Relaxed structures from a DFT study of Fe on W's site beside an adatom of H in free-standing monolayer 2H-WS2

They can include metastable forms and reference structures, such as a clean host or a free molecule. Learned potentials proposed many of the starting structures, and made any amorphous part.

A slab (FeHS72W35, charge +2, net moment 1 μB), relaxed in r2SCAN+rVV10:
109
Lattice="19.0199 0 0 -9.5099 16.4717 0 0 0 19" pbc="T T F"
S 0.028 1.828 7.321
S 3.19 1.841 7.294
S 6.357 1.836 7.304
S 9.521 1.832 7.321
S 12.687 1.825 7.348
S -1.586 4.562 7.322
S 1.594 4.6 7.295
S 4.769 4.586 7.304
S 7.936 4.581 7.316
S 11.1 4.573 7.328
S 14.264 4.559 7.333
S -3.176 7.311 7.321
S -0.003 7.322 7.311
S 3.176 7.328 7.314
S 6.348 7.327 7.321
S 9.511 7.325 7.328
S 12.676 7.318 7.325
S -4.765 10.064 7.321
S -1.589 10.063 7.316
S 1.586 10.067 7.323
S 4.756 10.068 7.337
S 7.925 10.074 7.348
S 11.081 10.073 7.333
S -6.351 12.816 7.322
S -3.169 12.806 7.311
S 0.002 12.81 7.323
S -4.728 15.55 7.295
S -7.912 15.581 7.321
S -1.575 15.557 7.314
S 1.589 15.555 7.337
S 15.853 1.776 7.378
S 3.173 12.812 7.351
S 6.333 12.815 7.384
S 9.466 12.84 7.378
S 4.755 15.547 7.384
S 7.997 15.597 7.614
Fe 0.214 0.123 8.798
W 6.347 0.007 8.87
W 9.506 0.004 8.888
W 12.661 0 8.921
W -1.568 2.744 8.897
W 7.931 2.748 8.879
W 11.093 2.746 8.897
W 14.269 2.742 8.917
W 1.602 2.778 8.855
W 4.769 2.753 8.864
W 0.007 5.491 8.874
W 3.18 5.492 8.87
W 6.347 5.493 8.879
W 9.514 5.492 8.888
W 12.682 5.489 8.893
W 15.848 5.48 8.888
W -1.588 8.231 8.879
W 1.583 8.231 8.879
W 4.757 8.229 8.888
W 7.926 8.232 8.897
W 11.095 8.237 8.893
W 14.261 8.233 8.886
W -3.175 10.979 8.879
W -0.006 10.977 8.884
W 3.162 10.971 8.901
W 6.331 10.964 8.921
W 9.51 10.985 8.917
W 12.671 10.983 8.888
W -7.917 13.741 8.897
W -4.75 13.73 8.874
W -1.589 13.725 8.879
W 1.573 13.723 8.901
W 4.737 13.715 8.944
W -6.302 16.468 8.855
W 7.877 13.669 9.002
W 6.267 16.457 9.002
S 0.032 1.781 10.369
S 3.181 1.835 10.417
S 6.343 1.835 10.437
S -1.569 4.578 10.447
S 1.594 4.582 10.437
S 4.762 4.574 10.437
S 7.927 4.576 10.446
S -3.169 7.317 10.447
S -0.002 7.317 10.442
S 3.167 7.312 10.443
S -4.757 10.067 10.447
S -1.592 10.061 10.444
S -6.329 12.823 10.448
S -3.173 12.81 10.442
S -7.95 15.607 10.369
S -4.743 15.56 10.437
S -1.593 15.557 10.443
S 9.502 1.834 10.454
S 12.666 1.842 10.476
S 15.857 1.848 10.498
S 11.093 4.58 10.457
S 14.266 4.584 10.465
S 6.34 7.311 10.454
S 9.514 7.316 10.457
S 12.682 7.321 10.455
S 4.737 10.039 10.468
S 7.929 10.047 10.476
S 1.571 10.052 10.452
S 11.104 10.061 10.465
S 6.283 12.747 10.524
S -0.018 12.804 10.452
S 3.134 12.79 10.48
S 9.53 12.807 10.498
S 4.672 15.539 10.524
S 1.553 15.553 10.468
S 7.81 15.489 10.66
H 7.063 15.058 11.706

A slab (FeHS72W35, charge +2, net moment 1 μB), relaxed in r2SCAN+rVV10:
109
Lattice="19.0199 0 0 -9.5099 16.4717 0 0 0 19" pbc="T T F"
S 0.026 1.827 7.741
S 3.191 1.841 7.71
S 6.359 1.837 7.72
S 9.524 1.833 7.739
S -1.588 4.561 7.743
S 1.594 4.599 7.712
S 4.771 4.587 7.72
S 7.938 4.582 7.733
S 11.102 4.573 7.747
S -3.177 7.31 7.74
S -0.003 7.322 7.729
S 3.176 7.328 7.73
S 6.35 7.33 7.739
S 9.513 7.327 7.747
S 12.676 7.318 7.746
S -4.766 10.064 7.74
S -1.589 10.063 7.734
S 1.587 10.068 7.741
S -6.353 12.815 7.743
S -3.17 12.806 7.729
S 0.003 12.81 7.741
S -7.914 15.579 7.741
S -4.729 15.551 7.712
S -1.574 15.557 7.731
S 12.693 1.824 7.772
S 15.857 1.764 7.813
S 14.266 4.554 7.757
S 4.758 10.072 7.757
S 7.927 10.079 7.772
S 11.078 10.077 7.757
S 3.178 12.815 7.779
S 6.338 12.826 7.825
S 9.457 12.849 7.813
S 4.767 15.546 7.825
S 1.592 15.555 7.757
S 7.996 15.597 8.064
Fe 0.211 0.121 9.21
W 3.208 -0.001 9.272
W 6.348 0.008 9.287
W 9.506 0.004 9.306
W 12.66 0.001 9.345
W -1.569 2.746 9.319
W 7.933 2.749 9.295
W 11.095 2.747 9.317
W 14.273 2.739 9.344
W 1.604 2.777 9.272
W 4.77 2.753 9.28
W 0.007 5.491 9.292
W 3.181 5.492 9.287
W 6.348 5.494 9.295
W 9.515 5.493 9.307
W 12.683 5.489 9.314
W 15.848 5.481 9.309
W -1.588 8.231 9.297
W 1.583 8.231 9.296
W 4.758 8.229 9.305
W 7.927 8.234 9.317
W 11.096 8.238 9.314
W 14.261 8.233 9.305
W -3.175 10.979 9.297
W -0.006 10.977 9.302
W 3.161 10.971 9.323
W 6.332 10.962 9.345
W 9.51 10.99 9.344
W 12.671 10.983 9.309
W -7.915 13.738 9.319
W -4.75 13.731 9.292
W -1.589 13.726 9.297
W 1.573 13.723 9.323
W 4.735 13.714 9.38
W 7.88 13.676 9.456
W 6.275 16.457 9.456
S 0.03 1.788 10.788
S 3.183 1.837 10.834
S -7.946 15.602 10.788
S 6.344 1.836 10.853
S 9.502 1.834 10.872
S 12.665 1.843 10.9
S 15.863 1.852 10.934
S -1.568 4.582 10.868
S 1.596 4.582 10.853
S 4.763 4.575 10.853
S 7.927 4.576 10.863
S 11.093 4.58 10.877
S 14.267 4.586 10.887
S -3.169 7.319 10.867
S -0.001 7.317 10.859
S 3.168 7.311 10.86
S 6.34 7.31 10.872
S 9.514 7.316 10.877
S 12.683 7.321 10.875
S 4.735 10.035 10.888
S 7.929 10.046 10.9
S -4.755 10.067 10.867
S -1.593 10.061 10.862
S 1.569 10.05 10.871
S 11.105 10.061 10.887
S -6.325 12.821 10.868
S -3.173 12.811 10.86
S -0.021 12.804 10.871
S 3.127 12.785 10.906
S 9.536 12.81 10.934
S -4.743 15.561 10.854
S -1.593 15.558 10.86
S 1.549 15.553 10.888
S 6.273 12.727 10.96
S 4.65 15.539 10.96
S 7.584 15.359 11.276
H 8.753 16.033 11.29

A slab (FeHS72W35, charge +2, net moment 3 μB), relaxed in r2SCAN+rVV10:
109
Lattice="19.0199 0 0 -9.5099 16.4717 0 0 0 19" pbc="T T F"
S 0.01 1.799 7.34
S 3.188 1.839 7.299
S 6.361 1.835 7.309
S 9.515 1.833 7.329
S -1.592 4.561 7.327
S 1.589 4.589 7.302
S 4.764 4.585 7.312
S 7.932 4.586 7.323
S 11.095 4.578 7.335
S 14.252 4.569 7.345
S -3.174 7.309 7.331
S -0.004 7.313 7.325
S 3.174 7.326 7.323
S 6.346 7.33 7.329
S 9.506 7.33 7.335
S 12.673 7.326 7.331
S -4.759 10.059 7.327
S -1.582 10.059 7.324
S 1.59 10.063 7.332
S 4.756 10.07 7.347
S 11.082 10.076 7.338
S -6.328 12.802 7.322
S -3.153 12.797 7.315
S 0.008 12.804 7.331
S -7.833 15.538 7.285
S -4.699 15.541 7.294
S -1.564 15.554 7.318
S 1.591 15.554 7.345
S 12.672 1.829 7.357
S 15.827 1.801 7.386
S 7.924 10.082 7.353
S 3.177 12.816 7.361
S 6.334 12.821 7.392
S 9.47 12.849 7.378
S 4.755 15.557 7.393
S 8.021 15.626 7.65
Fe 0.346 0.08 8.791
W 6.36 0.003 8.876
W 9.51 0.002 8.896
W 12.656 0.004 8.931
W 4.771 2.747 8.868
W 14.251 2.749 8.928
W 1.585 2.769 8.86
W 7.928 2.754 8.885
W 11.082 2.75 8.906
W 17.399 2.755 8.907
W 0.006 5.475 8.884
W 3.174 5.489 8.879
W 6.342 5.494 8.886
W 9.511 5.496 8.895
W 12.672 5.503 8.901
W 15.845 5.481 8.899
W -1.588 8.232 8.889
W 1.583 8.227 8.889
W 4.757 8.228 8.897
W 7.923 8.241 8.904
W 11.092 8.242 8.899
W 14.264 8.231 8.894
W -3.168 10.973 8.887
W 0.001 10.971 8.893
W 3.163 10.975 8.911
W 6.332 10.969 8.929
W 9.512 10.992 8.919
W 12.679 10.98 8.893
W -7.894 13.731 8.891
W -4.73 13.722 8.876
W -1.58 13.724 8.887
W 1.574 13.721 8.91
W -6.276 16.452 8.851
W 15.754 0.02 9.019
W 4.741 13.722 8.954
W 7.876 13.691 9
S 0.015 1.734 10.353
S 3.178 1.827 10.414
S 6.345 1.833 10.443
S 1.591 4.566 10.446
S 4.757 4.57 10.442
S -0.002 7.308 10.449
S -6.313 12.815 10.449
S -3.161 12.804 10.449
S -7.887 15.576 10.385
S -4.722 15.552 10.441
S 9.495 1.834 10.461
S 12.649 1.845 10.487
S 15.828 1.877 10.518
S -1.574 4.576 10.465
S 7.922 4.58 10.454
S 11.087 4.585 10.465
S 14.251 4.596 10.472
S -3.169 7.317 10.457
S 3.167 7.309 10.452
S 6.34 7.313 10.462
S 9.509 7.322 10.463
S 12.677 7.33 10.464
S 1.575 10.049 10.463
S 4.738 10.041 10.476
S -4.753 10.064 10.455
S -1.587 10.058 10.455
S 7.931 10.057 10.482
S 11.103 10.067 10.469
S -0.014 12.8 10.461
S 3.138 12.793 10.488
S 6.292 12.758 10.529
S 9.534 12.823 10.492
S 4.665 15.546 10.539
S -1.585 15.555 10.452
S 1.553 15.552 10.477
S 7.816 15.521 10.644
H 7.11 15.083 11.715

A slab (FeHS72W35, charge +2, net moment 3 μB), relaxed in r2SCAN+rVV10:
109
Lattice="19.0199 0 0 -9.5099 16.4717 0 0 0 19" pbc="T T F"
S 3.189 1.84 7.726
S 6.363 1.835 7.736
S 1.589 4.587 7.732
S 4.766 4.586 7.741
S -3.153 12.796 7.745
S -7.834 15.538 7.716
S -4.699 15.542 7.722
S -1.563 15.553 7.747
S 0.007 1.798 7.771
S 9.518 1.834 7.759
S 12.677 1.829 7.793
S 15.828 1.787 7.835
S -1.594 4.557 7.761
S 7.934 4.588 7.752
S 11.097 4.579 7.768
S 14.254 4.564 7.782
S -3.175 7.308 7.763
S -0.005 7.312 7.756
S 3.175 7.327 7.753
S 6.349 7.333 7.76
S 9.507 7.333 7.768
S 12.673 7.326 7.765
S -4.76 10.058 7.759
S -1.582 10.058 7.755
S 1.591 10.063 7.764
S 4.757 10.074 7.781
S 7.926 10.088 7.792
S 11.078 10.081 7.775
S -6.331 12.802 7.754
S 0.01 12.804 7.762
S 3.182 12.818 7.803
S 6.34 12.834 7.849
S 9.46 12.859 7.827
S 1.595 15.552 7.779
S 4.768 15.555 7.847
S 8.022 15.627 8.118
Fe 0.345 0.079 9.211
W 6.361 0.004 9.303
W 9.51 0.002 9.325
W 4.773 2.747 9.295
W 1.588 2.766 9.289
W 7.929 2.755 9.314
W 11.083 2.751 9.338
W 17.398 2.755 9.345
W 0.006 5.473 9.315
W 3.174 5.488 9.307
W 6.343 5.495 9.315
W 9.512 5.496 9.326
W 12.672 5.503 9.335
W 15.845 5.481 9.334
W -1.588 8.231 9.32
W 1.582 8.226 9.32
W 4.758 8.228 9.328
W 7.924 8.244 9.338
W 11.091 8.243 9.333
W 14.264 8.231 9.326
W -6.341 10.98 9.326
W -3.169 10.973 9.317
W 0.001 10.97 9.324
W 3.162 10.974 9.346
W -7.894 13.73 9.326
W -4.73 13.722 9.305
W -1.58 13.724 9.316
W 1.572 13.72 9.345
W -6.275 16.454 9.278
W 12.654 0.005 9.368
W 14.253 2.747 9.369
W 6.332 10.968 9.368
W 9.512 10.998 9.361
W 4.739 13.721 9.405
W 15.759 0.018 9.488
W 7.88 13.7 9.47
S 0.013 1.738 10.787
S 3.182 1.828 10.842
S -7.884 15.573 10.813
S 6.346 1.833 10.87
S 9.493 1.835 10.891
S 12.646 1.847 10.924
S -1.573 4.579 10.899
S 1.593 4.564 10.875
S 4.758 4.57 10.87
S 7.922 4.58 10.883
S 11.086 4.586 10.898
S 14.251 4.598 10.908
S -3.168 7.318 10.89
S -0.002 7.307 10.879
S 3.167 7.307 10.882
S 6.34 7.312 10.893
S 9.509 7.322 10.896
S 12.678 7.331 10.897
S 1.573 10.046 10.895
S 4.736 10.037 10.91
S -4.752 10.065 10.887
S -1.588 10.058 10.885
S 7.932 10.056 10.92
S 11.105 10.068 10.905
S -6.309 12.815 10.881
S -3.161 12.805 10.879
S -0.017 12.799 10.893
S 3.13 12.789 10.928
S 9.541 12.828 10.943
S -4.721 15.554 10.868
S -1.586 15.556 10.88
S 1.548 15.552 10.91
S 15.829 1.881 10.967
S 6.282 12.74 10.98
S 4.64 15.546 10.991
S 7.589 15.394 11.284
H 8.761 16.065 11.265

A slab (FeHS72W35, net moment 1 μB), relaxed in r2SCAN+rVV10:
109
Lattice="19.0199 0 0 -9.5099 16.4717 0 0 0 19" pbc="T T F"
S 3.178 1.833 7.342
S 0.016 1.907 7.323
S 1.594 4.629 7.341
S 6.35 1.827 7.366
S 9.524 1.825 7.388
S 12.7 1.818 7.415
S 15.864 1.774 7.44
S -1.59 4.587 7.379
S 4.764 4.585 7.362
S 7.936 4.572 7.382
S 11.105 4.565 7.397
S 14.272 4.555 7.402
S -3.175 7.322 7.389
S -0.003 7.342 7.372
S 3.177 7.34 7.374
S 6.347 7.323 7.387
S 9.514 7.315 7.397
S 12.682 7.312 7.397
S -4.765 10.066 7.392
S -1.589 10.073 7.385
S 1.589 10.079 7.388
S 4.761 10.075 7.4
S 7.923 10.061 7.416
S 11.087 10.06 7.409
S -6.366 12.812 7.391
S -3.176 12.809 7.383
S 0.006 12.816 7.39
S 3.188 12.819 7.418
S 9.47 12.794 7.442
S -4.751 15.545 7.357
S -7.957 15.566 7.383
S -1.58 15.555 7.381
S 1.602 15.554 7.404
S 6.361 12.825 7.453
S 4.796 15.549 7.456
S 8.071 15.611 7.679
Fe 0.23 0.243 8.773
W 6.331 -0.001 8.931
W 4.756 2.748 8.915
W 7.927 2.74 8.94
W -1.567 2.761 8.943
W 1.585 2.798 8.885
W 0.01 5.51 8.927
W 3.177 5.502 8.925
W 6.342 5.485 8.939
W -1.586 8.242 8.945
W 1.585 8.243 8.941
W 4.756 8.234 8.95
W -3.176 10.983 8.949
W -0.003 10.985 8.95
W -4.765 13.732 8.94
W -1.589 13.727 8.946
W -6.343 16.457 8.902
W 11.101 2.738 8.963
W 14.281 2.737 8.981
W -3.168 5.492 8.953
W 9.515 5.482 8.954
W 12.688 5.481 8.961
W -4.755 8.236 8.956
W 7.926 8.222 8.963
W 11.098 8.224 8.963
W -6.343 10.983 8.961
W 3.169 10.978 8.965
W 6.334 10.965 8.985
W 9.507 10.959 8.99
W 1.583 13.724 8.966
W 4.756 13.715 9.009
W 11.06 13.689 8.968
W -0.001 16.47 8.953
W 3.172 16.467 8.985
W 7.926 13.66 9.078
W 6.337 16.448 9.063
S 0.033 1.792 10.394
S -8.042 15.628 10.383
S 3.153 1.831 10.453
S 6.327 1.83 10.49
S 9.502 1.827 10.514
S 12.681 1.834 10.539
S -1.562 4.59 10.501
S 1.592 4.588 10.485
S 4.751 4.567 10.489
S 7.921 4.565 10.506
S 11.097 4.57 10.521
S 14.277 4.579 10.528
S -3.164 7.324 10.514
S 0.003 7.327 10.502
S 3.167 7.317 10.502
S 6.334 7.303 10.513
S 9.513 7.304 10.523
S 12.688 7.313 10.523
S 4.741 10.043 10.53
S 7.92 10.032 10.544
S 11.11 10.045 10.533
S -4.754 10.069 10.519
S -1.589 10.069 10.51
S 1.576 10.061 10.515
S -6.34 12.825 10.519
S -3.18 12.818 10.505
S -0.013 12.811 10.517
S 3.148 12.796 10.543
S -4.78 15.566 10.492
S -1.601 15.559 10.504
S 1.567 15.554 10.529
S 15.885 1.849 10.553
S 6.306 12.748 10.588
S 9.543 12.761 10.582
S 4.712 15.546 10.577
S 7.855 15.477 10.776
H 6.971 14.979 11.677

A slab (FeHS72W35, net moment 3 μB), relaxed in r2SCAN+rVV10:
109
Lattice="19.0199 0 0 -9.5099 16.4717 0 0 0 19" pbc="T T F"
S 3.175 1.832 7.326
S 6.35 1.83 7.337
S 0.007 1.86 7.34
S 1.587 4.612 7.323
S 4.761 4.583 7.337
S -0.003 7.33 7.348
S 3.174 7.333 7.349
S -3.163 12.802 7.348
S -7.895 15.547 7.34
S -4.721 15.539 7.323
S -1.572 15.552 7.349
S 9.517 1.829 7.357
S 12.681 1.824 7.382
S 15.832 1.8 7.4
S -1.594 4.578 7.351
S 7.93 4.577 7.352
S 11.097 4.573 7.363
S 14.262 4.568 7.371
S -3.174 7.319 7.357
S 6.343 7.326 7.357
S 9.509 7.322 7.363
S 12.678 7.318 7.363
S -4.758 10.062 7.357
S -1.584 10.065 7.354
S 1.589 10.072 7.357
S 4.759 10.074 7.369
S 7.921 10.069 7.382
S 11.088 10.065 7.371
S -6.341 12.801 7.351
S 0.009 12.81 7.357
S 3.184 12.818 7.385
S 6.352 12.828 7.411
S 9.476 12.81 7.4
S 1.595 15.554 7.369
S 4.776 15.557 7.411
S 8.055 15.63 7.65
Fe 0.313 0.18 8.808
W 6.347 -0.002 8.902
W 9.509 -0.001 8.921
W 4.759 2.746 8.891
W 7.925 2.744 8.911
W 11.09 2.745 8.93
W 14.258 2.749 8.949
W 1.58 2.792 8.877
W 17.404 2.76 8.924
W -3.169 5.494 8.925
W 0.003 5.498 8.906
W 3.173 5.496 8.902
W 6.339 5.49 8.911
W 9.509 5.489 8.922
W 12.678 5.491 8.928
W -4.755 8.235 8.923
W -1.587 8.237 8.916
W 1.584 8.238 8.914
W 4.755 8.234 8.921
W 7.923 8.23 8.93
W 11.095 8.232 8.928
W -6.336 10.979 8.925
W -3.17 10.977 8.916
W 0 10.98 8.919
W 3.167 10.977 8.933
W 9.511 10.971 8.949
W -4.746 13.724 8.906
W -1.582 13.723 8.914
W 1.581 13.725 8.933
W 11.093 13.691 8.924
W -6.301 16.443 8.877
W 15.792 0.022 9.024
W 6.331 10.973 8.951
W 4.753 13.724 8.971
W 7.916 13.664 9.024
W 3.159 16.466 8.951
S 0.017 1.789 10.388
S 3.162 1.824 10.432
S -7.951 15.591 10.388
S 6.332 1.83 10.464
S 9.498 1.83 10.484
S 12.662 1.837 10.505
S 15.841 1.87 10.53
S -1.572 4.585 10.484
S 1.588 4.584 10.468
S 4.752 4.567 10.464
S 7.919 4.571 10.476
S 11.089 4.577 10.489
S 14.262 4.591 10.496
S -3.167 7.323 10.485
S 0 7.322 10.475
S 3.167 7.315 10.475
S 6.335 7.309 10.484
S 9.51 7.313 10.489
S 12.682 7.321 10.489
S 4.741 10.047 10.498
S 7.923 10.046 10.505
S -4.75 10.066 10.485
S -1.586 10.064 10.48
S 1.577 10.059 10.486
S 11.108 10.054 10.496
S -6.325 12.816 10.484
S -3.168 12.81 10.475
S -0.009 12.806 10.486
S 3.149 12.798 10.506
S 6.306 12.765 10.549
S 9.541 12.783 10.53
S 4.698 15.549 10.549
S -4.745 15.553 10.468
S -1.591 15.555 10.475
S 1.563 15.553 10.498
S 7.867 15.522 10.649
H 7.102 15.081 11.677

A slab (FeHS72W35, net moment 1 μB), relaxed in r2SCAN+rVV10:
109
Lattice="19.0199 0 0 -9.5099 16.4717 0 0 0 19" pbc="T T F"
S 12.662 1.834 7.729
S 15.838 1.837 7.712
S -1.579 4.583 7.729
S 11.088 4.587 7.75
S 14.259 4.587 7.735
S 3.153 12.796 7.741
S 4.7 15.537 7.709
S 7.847 15.533 7.702
S 1.562 15.55 7.741
S 0.004 1.799 7.762
S 3.202 1.789 7.83
S 6.341 1.828 7.792
S 9.5 1.834 7.755
S 1.598 4.546 7.767
S 4.762 4.566 7.785
S 7.924 4.581 7.768
S -3.172 7.326 7.75
S 0.005 7.312 7.754
S 3.175 7.308 7.765
S 6.346 7.325 7.77
S 9.512 7.336 7.768
S 12.674 7.337 7.758
S -4.762 10.082 7.777
S -1.592 10.066 7.761
S 1.581 10.055 7.755
S 4.758 10.059 7.76
S 7.942 10.085 7.778
S 11.093 10.093 7.792
S -3.188 12.821 7.797
S -0.014 12.805 7.758
S 6.336 12.801 7.754
S -6.353 12.854 7.845
S 9.56 12.86 7.826
S -4.78 15.563 7.84
S -1.598 15.554 7.772
S -8.051 15.657 8.107
Fe 18.668 0.089 9.152
W 9.511 0.001 9.318
W 12.661 0 9.292
W 1.634 2.733 9.349
W 11.095 2.75 9.306
W 14.256 2.745 9.283
W -1.581 2.752 9.276
W 7.935 2.752 9.335
W -3.168 5.484 9.301
W -0.001 5.476 9.313
W 3.169 5.485 9.336
W 6.347 5.498 9.336
W 9.513 5.499 9.324
W 12.68 5.496 9.309
W -4.754 8.234 9.323
W -1.583 8.229 9.316
W 1.587 8.227 9.32
W 4.755 8.234 9.328
W 7.928 8.247 9.334
W 11.097 8.245 9.335
W -3.165 10.977 9.34
W -0.001 10.974 9.32
W 3.165 10.975 9.315
W 6.337 10.981 9.326
W -1.579 13.724 9.338
W 1.578 13.721 9.309
W 4.731 13.725 9.297
W 7.9 13.733 9.322
W 6.284 16.448 9.257
W 6.361 -0.001 9.362
W 4.774 2.75 9.369
W -6.335 10.981 9.363
W 9.509 11.002 9.362
W -4.741 13.73 9.397
W 3.24 0.028 9.479
W -7.896 13.726 9.465
S -0.009 1.713 10.768
S 15.846 1.818 10.826
S 7.917 15.599 10.774
S 6.375 1.842 10.919
S 9.528 1.833 10.882
S 12.683 1.83 10.857
S -1.586 4.552 10.864
S 1.572 4.571 10.895
S 4.766 4.599 10.909
S 7.937 4.585 10.894
S 11.103 4.576 10.875
S 14.267 4.565 10.859
S -3.165 7.305 10.874
S -0.001 7.307 10.876
S 3.167 7.32 10.891
S 6.342 7.33 10.895
S 9.513 7.324 10.893
S 12.685 7.314 10.885
S -4.74 10.045 10.903
S -1.575 10.05 10.888
S 1.585 10.058 10.88
S 4.747 10.068 10.886
S 7.914 10.073 10.903
S 11.091 10.061 10.915
S -3.136 12.793 10.92
S 0.012 12.802 10.885
S 3.162 12.809 10.871
S 6.311 12.822 10.874
S 9.474 12.834 10.94
S -1.55 15.553 10.903
S 1.588 15.554 10.87
S 4.731 15.556 10.856
S 3.197 1.882 10.968
S -6.293 12.757 10.97
S -4.654 15.553 10.981
H -8.761 16.075 11.21
S -7.593 15.407 11.298

A slab (FeHS72W35, net moment 3 μB), relaxed in r2SCAN+rVV10:
109
Lattice="19.0199 0 0 -9.5099 16.4717 0 0 0 19" pbc="T T F"
S 7.815 15.499 7.745
S 6.344 1.831 7.835
S 9.509 1.833 7.809
S 12.679 1.831 7.794
S 15.87 1.822 7.798
S 0.013 1.855 7.815
S -1.578 4.596 7.801
S 1.601 4.566 7.828
S 4.763 4.572 7.83
S 7.929 4.578 7.817
S 11.097 4.58 7.806
S 14.269 4.576 7.799
S -3.171 7.328 7.809
S 0.004 7.321 7.811
S 3.173 7.315 7.815
S 6.346 7.322 7.817
S 9.515 7.327 7.817
S 12.68 7.328 7.812
S -4.76 10.077 7.826
S -1.592 10.069 7.814
S 1.578 10.059 7.809
S 4.751 10.055 7.809
S 7.936 10.073 7.821
S 11.096 10.08 7.833
S -3.185 12.82 7.84
S -0.014 12.807 7.811
S 3.15 12.796 7.797
S 6.323 12.786 7.807
S 4.702 15.535 7.782
S -1.594 15.556 7.821
S 1.565 15.55 7.8
S 3.192 1.812 7.868
S -6.346 12.834 7.87
S 9.539 12.842 7.856
S -4.771 15.565 7.868
S -7.989 15.61 8.051
Fe 18.826 0.022 9.275
W 6.298 16.425 9.335
W 6.357 0.001 9.403
W 9.51 0 9.373
W 1.625 2.748 9.41
W 11.102 2.745 9.365
W 14.272 2.739 9.353
W -1.553 2.769 9.357
W 4.773 2.754 9.41
W 7.937 2.75 9.383
W -3.17 5.492 9.365
W 0.003 5.495 9.376
W 3.176 5.497 9.387
W 6.35 5.496 9.384
W 9.517 5.493 9.375
W 12.686 5.49 9.367
W -4.754 8.236 9.377
W -1.583 8.237 9.373
W 1.586 8.234 9.375
W 4.755 8.233 9.377
W 7.929 8.24 9.38
W 11.098 8.238 9.383
W -6.338 10.978 9.404
W -3.168 10.98 9.389
W -0.004 10.978 9.375
W 3.162 10.974 9.369
W 6.331 10.968 9.375
W 9.509 10.99 9.399
W -4.748 13.731 9.428
W -1.583 13.726 9.387
W 1.576 13.72 9.366
W 4.728 13.714 9.358
W 7.89 13.716 9.374
W 3.151 16.469 9.356
W 3.23 0.035 9.489
W -7.904 13.717 9.467
S 0.001 1.844 10.926
S 9.527 1.832 10.936
S 12.69 1.828 10.921
S 15.87 1.807 10.893
S -1.587 4.583 10.931
S 7.939 4.582 10.944
S 11.105 4.573 10.931
S 14.272 4.563 10.924
S -3.167 7.316 10.934
S 0.001 7.323 10.938
S 3.17 7.327 10.944
S 6.345 7.327 10.943
S 9.514 7.32 10.942
S 12.685 7.313 10.939
S -1.58 10.059 10.943
S 1.582 10.063 10.936
S 4.745 10.062 10.938
S 7.918 10.065 10.948
S 0.005 12.806 10.94
S 3.156 12.804 10.93
S 6.306 12.796 10.929
S 4.721 15.545 10.917
S 7.856 15.532 10.9
S 1.582 15.553 10.929
S 6.37 1.84 10.962
S 3.2 1.879 11.003
S 1.589 4.592 10.952
S 4.77 4.597 10.956
S -4.746 10.052 10.952
S 11.091 10.058 10.958
S -6.309 12.771 10.997
S -3.149 12.801 10.964
S 9.477 12.821 10.968
S -4.679 15.557 11.008
S -1.561 15.556 10.952
H -8.823 16.152 11.234
S -7.661 15.439 11.255

A slab (FeHS72W35, net moment 5 μB), relaxed in r2SCAN+rVV10:
109
Lattice="19.0199 0 0 -9.5099 16.4717 0 0 0 19" pbc="T T F"
S 0.012 1.982 7.734
S 6.339 1.825 7.85
S 9.505 1.829 7.823
S 12.676 1.828 7.803
S 15.861 1.825 7.79
S -1.591 4.637 7.796
S 1.608 4.606 7.824
S 4.762 4.573 7.84
S 7.927 4.572 7.831
S 11.094 4.576 7.819
S 14.264 4.583 7.804
S -3.173 7.342 7.819
S 0.004 7.343 7.818
S 3.175 7.328 7.827
S 6.344 7.317 7.833
S 9.513 7.32 7.834
S 12.679 7.324 7.827
S -4.757 10.074 7.845
S -1.591 10.078 7.831
S 1.58 10.069 7.825
S 4.75 10.054 7.827
S 7.934 10.059 7.842
S -0.013 12.811 7.828
S 3.154 12.799 7.816
S 6.314 12.769 7.811
S 4.713 15.534 7.791
S 7.849 15.486 7.777
S -1.597 15.554 7.838
S 1.567 15.55 7.814
S 3.189 1.803 7.87
S 11.099 10.065 7.854
S -6.338 12.817 7.889
S -3.185 12.821 7.863
S 9.539 12.812 7.887
S -4.782 15.559 7.891
S -8.012 15.583 8.094
Fe 18.814 0.243 9.199
W -1.564 2.802 9.337
W 6.312 16.429 9.335
W 9.51 -0.001 9.388
W 7.933 2.745 9.397
W 11.101 2.742 9.377
W 14.274 2.742 9.355
W 1.622 2.778 9.387
W 4.763 2.753 9.418
W -3.176 5.507 9.371
W 0.001 5.515 9.376
W 3.178 5.509 9.396
W 6.347 5.49 9.397
W 9.515 5.486 9.39
W 12.684 5.486 9.379
W -4.754 8.234 9.394
W -1.584 8.245 9.387
W 1.587 8.244 9.389
W 4.755 8.233 9.395
W 7.926 8.228 9.399
W 11.099 8.226 9.402
W -6.332 10.964 9.427
W -3.166 10.979 9.409
W -0.001 10.983 9.393
W 3.164 10.976 9.387
W 6.33 10.963 9.394
W 9.51 10.967 9.422
W -1.581 13.728 9.406
W 1.578 13.724 9.383
W 4.739 13.715 9.373
W 7.877 13.664 9.386
W -3.158 16.468 9.42
W 3.158 16.467 9.366
W 3.215 0.031 9.504
W -7.886 13.656 9.505
W -4.751 13.725 9.451
S 9.526 1.83 10.95
S 12.697 1.828 10.927
S 15.879 1.814 10.886
S -0.007 1.879 10.902
S -1.591 4.597 10.928
S 1.585 4.604 10.949
S 11.105 4.567 10.944
S 14.273 4.561 10.931
S -3.166 7.32 10.948
S 0 7.33 10.949
S 3.162 12.81 10.945
S 7.902 15.53 10.881
S 1.589 15.556 10.943
S 4.742 15.553 10.925
S 6.36 1.839 10.973
S 3.179 1.882 11
S 4.763 4.593 10.966
S 7.935 4.575 10.958
S 3.169 7.331 10.96
S 6.34 7.317 10.96
S 9.512 7.308 10.96
S 12.687 7.303 10.955
S -4.739 10.043 10.973
S 7.912 10.048 10.968
S 11.096 10.039 10.981
S -1.576 10.063 10.961
S 1.584 10.069 10.954
S 4.744 10.059 10.957
S -6.289 12.743 11.034
S -3.145 12.801 10.983
S 0.009 12.81 10.958
S 6.301 12.789 10.957
S 9.473 12.789 10.992
S -4.69 15.559 11.023
S -1.562 15.557 10.969
H -8.887 16.028 11.21
S -7.675 15.413 11.266
